Relaxed structures: In0.3125Ga0.6875As/Al0.625Ga0.375As0.8125Sb0.1875 on In0.25Al0.75As(001)

Each layer is strained to the substrate's lattice, and an alloy is one quasirandom cell.

A superlattice of the two layers (Al15As43Ga24In9Sb5), relaxed in r2SCAN:
96
Lattice="8.1614 0 0 0 8.1614 0 0 0 34.6206" pbc="T T T"
In 4.049 8.137 0.719
In 0.035 0.079 0.796
In 0.059 4.015 0.85
Ga 4.018 4.112 0.77
As 6.009 4.163 2.208
As 6.102 8.091 2.291
As 2.065 0.022 2.415
As 2.152 4.068 2.383
Ga 6.108 6.107 3.687
Ga 2.087 2.048 3.805
In 6.081 2.067 3.751
Ga 2.054 6.121 3.757
As 4.109 6.125 5.126
As 8.134 6.111 5.104
As 0.08 2.049 5.217
As 4.004 2.04 5.292
Ga 8.157 4.113 6.548
Ga 4.087 4.128 6.568
Ga 4.088 8.116 6.573
Ga 8.154 8.128 6.556
As 2.038 4.184 7.896
As 2.05 8.057 7.919
As 6.124 4.084 7.957
As 6.109 8.16 7.98
In 2.061 2.054 9.385
Ga 6.103 2.055 9.376
Ga 2.055 6.105 9.365
Ga 6.109 6.109 9.364
As 0.01 6.125 10.692
As 8.059 2.028 10.813
As 4.073 6.04 10.777
As 4.184 2.132 10.902
Ga 4.099 4.128 12.327
In 8.153 4.12 12.328
In 0.007 8.112 12.356
In 4.084 8.125 12.351
As 2.135 4.085 13.814
As 6.032 4.2 13.824
As 6.125 8.037 13.932
As 2.047 8.159 13.968
Ga 2.06 2.093 15.268
In 6.12 2.064 15.312
Ga 2.064 6.068 15.28
Ga 6.105 6.091 15.365
As 0.038 6.071 16.699
As 4.05 6.089 16.74
As 0.126 2.081 16.771
As 3.97 2.061 16.768
Al 0.133 8.137 18.051
Al 3.956 8.159 18.07
Al 0.031 4.096 18.178
Ga 4.048 4.07 18.168
Sb 6.123 0.013 19.513
As 6.11 4.055 19.534
As 2.049 4.08 19.593
As 2.048 8.16 19.578
Al 2.034 2.043 20.991
Ga 6.025 6.028 20.971
Ga 2.12 6.116 20.955
Al 6.132 2.131 21.054
As 0.014 2.057 22.434
As 4.069 2.054 22.379
As 4.072 6.103 22.435
Sb 8.155 6.113 22.443
Ga 4.084 0.031 23.788
Ga 4.067 4.046 23.817
Al 8.155 0.107 23.917
Ga 0.01 3.998 23.925
As 2.076 0.032 25.243
As 6.081 0.035 25.25
As 2.072 4.043 25.253
As 6.087 4.044 25.257
Al 2.132 6.108 26.567
Al 6.021 6.123 26.586
Al 2.057 2.049 26.669
Al 6.101 2.037 26.688
As 0.011 2.048 28.067
As 4.068 2.047 28.052
Sb 0.008 6.119 28.082
As 4.064 6.099 28.06
Al 3.995 0.011 29.405
Ga 4.078 4.049 29.477
Al 0.101 0.109 29.563
Al 8.159 3.98 29.586
As 2.078 4.033 30.909
As 6.08 4.026 30.932
Sb 6.063 0.033 30.99
As 2.113 0.051 30.959
Ga 2.14 6.095 32.248
Al 2.094 2.072 32.406
Ga 6.002 5.996 32.375
Al 6.071 2.159 32.518
Sb 0.036 6.099 33.736
As 0.03 2.074 33.75
As 4.024 6.008 33.815
As 4.047 2.163 33.905
